Relaxed surfaces of Ba3N21Ti14 (P3)

Miller indices refer to the conventional cell with roughly a = 8.0 Å, c = 9.0 Å. A slab's termination, or an adsorbate's site, needn't be the most stable one. Unless it was free, the lattice is the bulk crystal's, which may come from another functional.

A (3-1-22) slab (15 Ba, 105 N and 70 Ti atoms), relaxed in r2SCAN with the first 49 atoms held:
190
Lattice="11.9852 0 0 -1.3677 18.2388 0 0 0 25.6622" pbc="T T F"
N 2.155 2.242 10.998
N 5.21 7.432 10.983
N 6.711 10.033 10.963
N 8.211 12.671 10.976
N 9.758 15.266 10.964
N -0.746 17.86 10.987
Ba 9.747 8.487 12.41
N 8.179 0.475 12.467
N 9.689 3.081 12.467
N 11.14 5.729 12.513
N 0.67 8.33 12.516
N 2.257 10.897 12.462
N 3.701 13.541 12.511
N 5.29 16.103 12.465
Ti 11.484 3.769 12.745
Ti 9.996 1.187 12.767
N 1.636 4.302 12.848
Ti 0.99 6.401 12.792
N 3.133 6.878 12.845
Ti 2.52 8.995 12.771
Ti 4.048 11.609 12.781
N 6.174 12.1 12.843
Ti 5.582 14.176 12.782
Ti 7.076 16.804 12.786
N 0.114 1.667 12.863
Ti 3.761 4.774 12.928
N 4.663 9.495 12.856
Ti 6.756 10.02 12.932
Ti 8.353 12.58 12.908
N 7.707 14.716 12.857
Ti 9.837 15.215 12.924
N 9.222 17.305 12.873
Ti -0.626 17.81 12.941
Ti 2.212 2.175 12.966
Ti 5.268 7.425 12.965
Ba 0.707 12.912 12.956
N 2.556 0.255 13.238
N 4.057 2.857 13.218
N 5.557 5.495 13.231
N 7.104 8.09 13.219
N 8.585 10.684 13.242
N -0.251 15.844 13.168
Ba 2.817 16.226 13.224
N 10.118 13.305 13.252
Ba 7.093 1.311 14.665
N 11.588 3.721 14.716
N 2.636 8.927 14.72
N 4.156 11.537 14.722
N 5.667 14.143 14.722
N 4.494 16.603 7.38
N 1.631 14.708 7.81
Ba 4.474 4.408 7.852
N 8.982 7.017 7.909
N -0.02 12.134 7.92
N 5.854 1.868 8.074
N 10.319 9.662 8.1
N 5.492 15.994 8.069
Ti 6.443 0.114 8.215
N 7.257 4.512 8.222
Ti 3.334 15.162 8.178
Ti 9.109 5.207 8.343
Ti 10.651 7.778 8.335
Ba 7.462 9.065 8.304
Ti 1.646 12.819 8.275
N 8.317 0.434 8.351
Ti 7.615 2.704 8.415
N 9.747 3.04 8.386
N 11.343 5.609 8.41
N 0.862 8.24 8.372
Ti 0.113 10.285 8.357
N 2.417 10.825 8.425
N 3.975 13.353 8.376
Ba 9.461 12.405 8.454
Ti 10.326 1.031 8.646
Ti 7.539 16.594 8.647
N 0.153 1.672 8.72
Ti -0.173 3.616 8.657
N 1.738 4.255 8.696
Ti 1.301 6.201 8.676
N 3.241 6.809 8.688
Ti 2.864 8.768 8.657
N 4.762 9.425 8.728
Ti 4.376 11.356 8.687
N 6.359 11.993 8.695
Ti 5.985 13.892 8.668
N 7.798 14.647 8.73
N 9.291 17.294 8.745
Ba 0.323 15.642 9.848
N 3.302 15.497 10.15
N 4.895 18.078 10.134
N 9.261 5.11 10.269
N 10.787 7.682 10.256
N 0.271 10.288 10.296
N 1.741 12.93 10.268
N 7.671 2.525 10.353
Ti 2.042 10.983 10.517
Ti 5.113 16.198 10.549
Ti 8.036 0.6 10.582
N 10.155 1.07 10.578
Ti 0.415 1.514 10.615
Ti 9.529 3.187 10.585
N 11.706 3.667 10.579
Ti 1.91 4.126 10.641
Ti 11.031 5.787 10.564
N 1.25 6.255 10.591
Ti 3.439 6.703 10.629
Ti 0.58 8.414 10.566
N 2.746 8.845 10.572
N 4.265 11.493 10.582
Ti 3.552 13.589 10.579
N 5.78 14.075 10.567
N 7.29 16.671 10.57
Ba 4.76 1.868 10.736
Ti 4.915 9.308 10.68
Ti 6.468 11.916 10.681
Ti 7.964 14.584 10.705
Ti 9.446 17.199 10.69
N 3.79 4.764 10.891
Ba 6.811 5.21 10.96
N 9.982 1.168 14.789
N 1.049 6.378 14.78
N 7.091 16.797 14.775
Ti 2.889 6.995 15.035
Ti 4.387 9.649 15.036
Ti 5.933 12.26 15.022
Ti 7.419 14.865 15.018
Ti 11.813 1.852 15.063
N 2.033 2.311 15.137
Ti 4.168 2.795 15.125
Ti 1.383 4.438 15.075
N 3.544 4.901 15.114
Ti 5.774 5.359 15.129
N 5.095 7.518 15.119
Ti 7.248 7.952 15.116
N 6.599 10.118 15.131
N 8.093 12.728 15.148
N 9.609 15.353 15.134
Ti -0.164 15.8 15.143
Ti 8.897 17.512 15.092
N -0.88 17.934 15.126
Ti 2.703 0.203 15.2
Ti 8.801 10.571 15.165
Ti 10.242 13.228 15.165
N 4.511 0.868 15.389
N 5.973 3.473 15.43
Ba 10.194 5.806 15.429
N 0.08 13.904 15.406
N 1.609 16.517 15.445
N 7.537 6.067 15.469
N 9.119 8.639 15.473
N 10.558 11.31 15.544
Ba 0.329 9.158 15.845
N 3.083 6.914 16.949
N 0.018 1.726 17.007
N 1.592 4.31 16.978
Ti 4.912 7.558 17.035
N 4.564 9.569 16.989
Ti 6.383 10.188 17.036
N 6.081 12.143 16.988
N 7.604 14.77 16.999
Ti 9.502 15.459 17.041
N 9.061 17.398 17.044
Ti -0.926 18.007 17.033
Ti 1.92 2.388 17.066
Ti 3.435 4.979 17.054
Ti 7.897 12.861 17.059
N 2.371 0.344 17.263
Ti 4.644 0.834 17.331
Ti 6.112 3.34 17.34
N 5.446 5.568 17.319
N 6.905 8.173 17.321
N -0.497 15.979 17.294
N 6.507 1.431 17.445
N 3.955 2.911 17.358
Ti 7.534 5.906 17.435
Ba 3.227 12.266 17.366
N 9.965 13.439 17.358
Ti 0.246 13.936 17.355
Ti 1.78 16.44 17.378
Ti 8.81 8.474 17.46
Ti 10.625 11.633 17.498
Ba 5.877 16.773 17.505
N 8.436 10.796 17.559
Ba 9.407 2.034 17.724
N 7.816 4.08 17.728
N 0.421 11.986 17.709
N 1.927 14.576 17.732
N 9.255 6.761 17.778
N 3.399 17.273 17.844
N 9.499 10.174 18.237

A (10-12) slab (9 Ba, 63 N and 42 Ti atoms), relaxed in r2SCAN with the first 43 atoms held:
114
Lattice="7.9766 0 0 0 16.459 0 0 0 26.9475" pbc="T T F"
Ti 7.398 10.473 11.529
N 6.264 12.054 11.539
N 3.406 7.811 11.654
N 0.58 3.583 11.755
Ti 7.397 5.161 11.775
Ti 2.302 9.625 12.045
N 1.141 11.222 12.077
N 6.288 6.99 12.188
Ba 1.729 15.291 12.161
N 3.433 2.731 12.267
Ti 2.296 4.336 12.364
Ti 5.126 8.827 12.561
N 3.988 10.399 12.615
N 1.128 6.174 12.717
N 6.254 1.923 12.83
Ti 5.136 3.544 12.877
Ba 5.336 13.966 13.019
Ti 0 8.007 13.157
N 6.84 9.62 13.229
Ti 0 2.645 13.349
N 3.988 5.332 13.263
N 1.142 1.079 13.377
Ti 2.849 7.173 13.666
N 3.988 0.183 13.783
N 6.838 4.513 13.789
N 1.707 8.79 13.766
Ti 2.86 1.845 13.921
Ti 5.707 6.332 14.211
N 4.56 7.914 14.219
N 1.72 3.667 14.337
N 6.832 15.863 14.421
Ti 5.696 1.003 14.467
Ba 0.911 11.452 14.647
Ti 0.549 5.48 14.728
N 7.406 7.138 14.836
N 4.549 2.831 14.881
N 1.7 15.056 14.944
Ti 0.545 0.205 15.038
Ti 3.41 4.675 15.284
N 2.275 6.255 15.293
N 7.395 2.012 15.409
N 4.569 14.243 15.51
Ti 3.409 15.821 15.529
N 0.256 15.602 7.792
N 4.546 9.594 7.955
N 5.895 1.449 8.351
Ti 3.635 11.241 8.353
N 2.614 12.968 8.423
N 7.394 8.607 8.545
Ti 6.72 16.042 8.601
Ba 6.098 4.467 8.656
Ti 6.228 10.087 8.809
Ti 1.494 14.564 8.759
N 6.943 1.555 9.084
N 2.236 7.779 9.058
N 5.164 12.019 9.067
Ti 0.996 9.237 9.303
Ti 3.937 8.433 9.468
N 7.937 11.138 9.527
N 5.112 6.841 9.557
Ti 4.018 13.916 9.605
N 2.856 15.51 9.68
N 5.834 14.692 9.797
Ba 1.38 1.953 9.927
Ti 6.81 12.884 9.926
N 2.871 10.444 9.951
N 7.911 5.989 10.079
Ti 6.78 7.559 10.163
N 0.598 13.742 10.258
Ti 1.624 12.11 10.403
N 5.697 9.485 10.549
N 2.841 5.192 10.668
Ti 1.714 6.723 10.652
Ba 4.846 0.829 10.929
N 0.571 8.675 11.077
Ti 4.489 11.339 11.079
N 5.678 4.38 11.184
N 3.456 13.027 11.197
Ti 4.497 5.999 11.276
Ti 6.317 3.819 15.788
N 5.137 5.427 15.851
N 7.373 13.334 15.878
N 2.276 1.156 15.979
Ba 5.924 9.333 15.97
Ti 6.333 14.928 16.013
Ti 1.135 3.101 16.414
N 7.976 4.608 16.382
N 5.112 0.37 16.503
N 2.25 12.584 16.742
Ti 1.229 14.218 16.663
Ti 4.051 2.287 16.924
N 2.904 3.847 16.975
Ba 1.803 8.349 16.985
Ti 4.011 13.359 17.096
N 7.965 15.88 17.112
N 7.952 10.859 17.281
N 5.712 3.009 17.511
N 4.978 11.654 17.549
Ti 6.8 12.421 17.479
N 2.89 15.165 17.513
Ti 6.887 1.413 17.592
Ti 1.854 0.605 17.766
N 4.275 8.584 17.924
N 0.615 2.063 18.005
N 5.673 14.324 17.972
Ti 1.352 11.715 18.214
Ti 4.602 16.212 18.235
Ba 4.684 5.545 18.29
N 3.428 1.23 18.525
N 0.234 13.329 18.638
Ti 4.168 10.205 18.689
Ti 7.194 15.078 18.713
N 2.421 10.433 19.046
N 6.28 0.258 19.106

A (2-1-11) slab (9 Ba, 63 N and 42 Ti atoms), relaxed in r2SCAN with the first 42 atoms held:
114
Lattice="11.9852 0 0 4.0221 11.2902 0 0 0 26.5914" pbc="T T F"
Ti 2.789 3.162 11.283
N 6.429 8.146 11.406
Ba 13.933 10.136 11.543
Ti 0.442 1.124 11.748
N 12.831 7.44 11.678
N 12.631 3.273 11.778
Ti 12.872 5.462 11.795
N 4.522 10.452 11.919
N 10.938 9.724 12.194
Ti 10.538 3.377 12.298
N 10.727 5.575 12.29
Ti 10.995 7.755 12.334
N 10.583 1.412 12.415
N 4.95 0.674 12.679
Ti 8.589 5.67 12.792
N 8.852 7.833 12.808
Ti 9.058 10.029 12.813
N 8.709 3.722 12.945
N 3.052 2.954 13.199
Ti 6.718 7.981 13.348
N 6.933 10.132 13.349
Ti 3.156 0.987 13.351
N 6.775 6.003 13.459
N 13.138 5.245 13.719
Ti 4.803 10.225 13.844
N 1.019 1.119 13.878
Ti 1.26 3.31 13.893
N 4.881 8.271 13.998
Ti 10.878 1.223 14.345
N 11.315 7.581 14.275
N 11.12 3.398 14.38
Ti 11.32 5.583 14.414
Ba 14.224 7.484 14.438
N 14.89 10.502 14.459
N 9.349 9.814 14.755
Ba 11.823 10.579 14.837
Ti 8.941 3.488 14.856
N 9.217 5.703 14.888
Ti 9.465 7.871 14.925
N 9.083 1.565 15.049
Ba 4.602 3.555 15.185
N 3.5 0.859 15.32
Ba 7.008 5.444 7.819
N 6.192 2.595 8.05
N 9.797 9.911 8.11
Ti 5.929 0.672 8.245
N 9.648 5.944 8.16
Ti 9.614 7.852 8.277
N 4.336 4.966 8.602
N 12.981 6.177 8.635
N 4.095 0.868 8.698
Ti 4.502 3.034 8.764
N 7.866 8.031 8.761
Ti 7.905 10.026 8.9
N 2.238 3.096 9.124
Ti 2.538 4.987 9.095
Ti 2.056 1.008 9.343
N 6.063 10.39 9.295
N 12.242 5.378 9.459
N 12.422 9.41 9.564
N 12.189 1.349 9.822
Ti 12.328 7.616 9.808
Ti 12.091 3.236 9.856
Ti 10.052 5.526 9.925
N 6.495 0.532 10.019
N 10.339 7.716 10.123
Ti 10.706 9.881 10.18
N 10.279 3.593 10.276
Ba 7.712 2.729 10.629
N 4.71 2.888 10.68
N 8.432 9.99 10.733
Ti 4.722 0.921 10.846
N 8.176 5.798 10.774
Ti 8.162 7.749 10.774
N 2.666 5.099 11.008
N 2.573 1.024 11.211
Ti 6.247 10.055 11.221
Ba 5.187 5.756 11.273
Ti 7.017 5.8 15.35
N 7.314 7.954 15.428
Ti 7.612 10.218 15.444
N 7.129 3.872 15.49
N 1.645 3.167 15.808
Ti 1.698 1.286 15.929
Ti 5.157 8.06 15.898
N 5.504 10.261 15.906
N 5.184 6.097 15.999
N 11.538 5.364 16.368
N 11.555 1.225 16.533
Ti 15.075 10.429 16.555
Ti 11.529 3.401 16.704
N 3.389 8.396 16.661
Ti 9.686 5.657 16.792
N 9.652 7.616 16.824
N 9.512 3.588 16.93
Ti 9.171 1.43 16.969
N 13.384 10.821 17.02
Ti 7.833 7.916 17.296
Ti 7.318 3.661 17.38
N 7.867 9.927 17.388
N 7.61 5.844 17.504
N 7.453 1.784 17.599
Ti 5.971 10.241 17.736
N 2.058 0.988 17.913
N 5.424 3.923 17.892
Ti 5.491 5.844 17.918
N 5.812 8.173 17.91
Ba 5.036 0.998 18.072
Ba 2.348 4.355 18.332
Ti 12.248 1.155 18.363
Ti 3.978 8.277 18.434
N 12.006 3.027 18.482
N 4.092 10.388 18.529
N 3.924 6.44 18.856
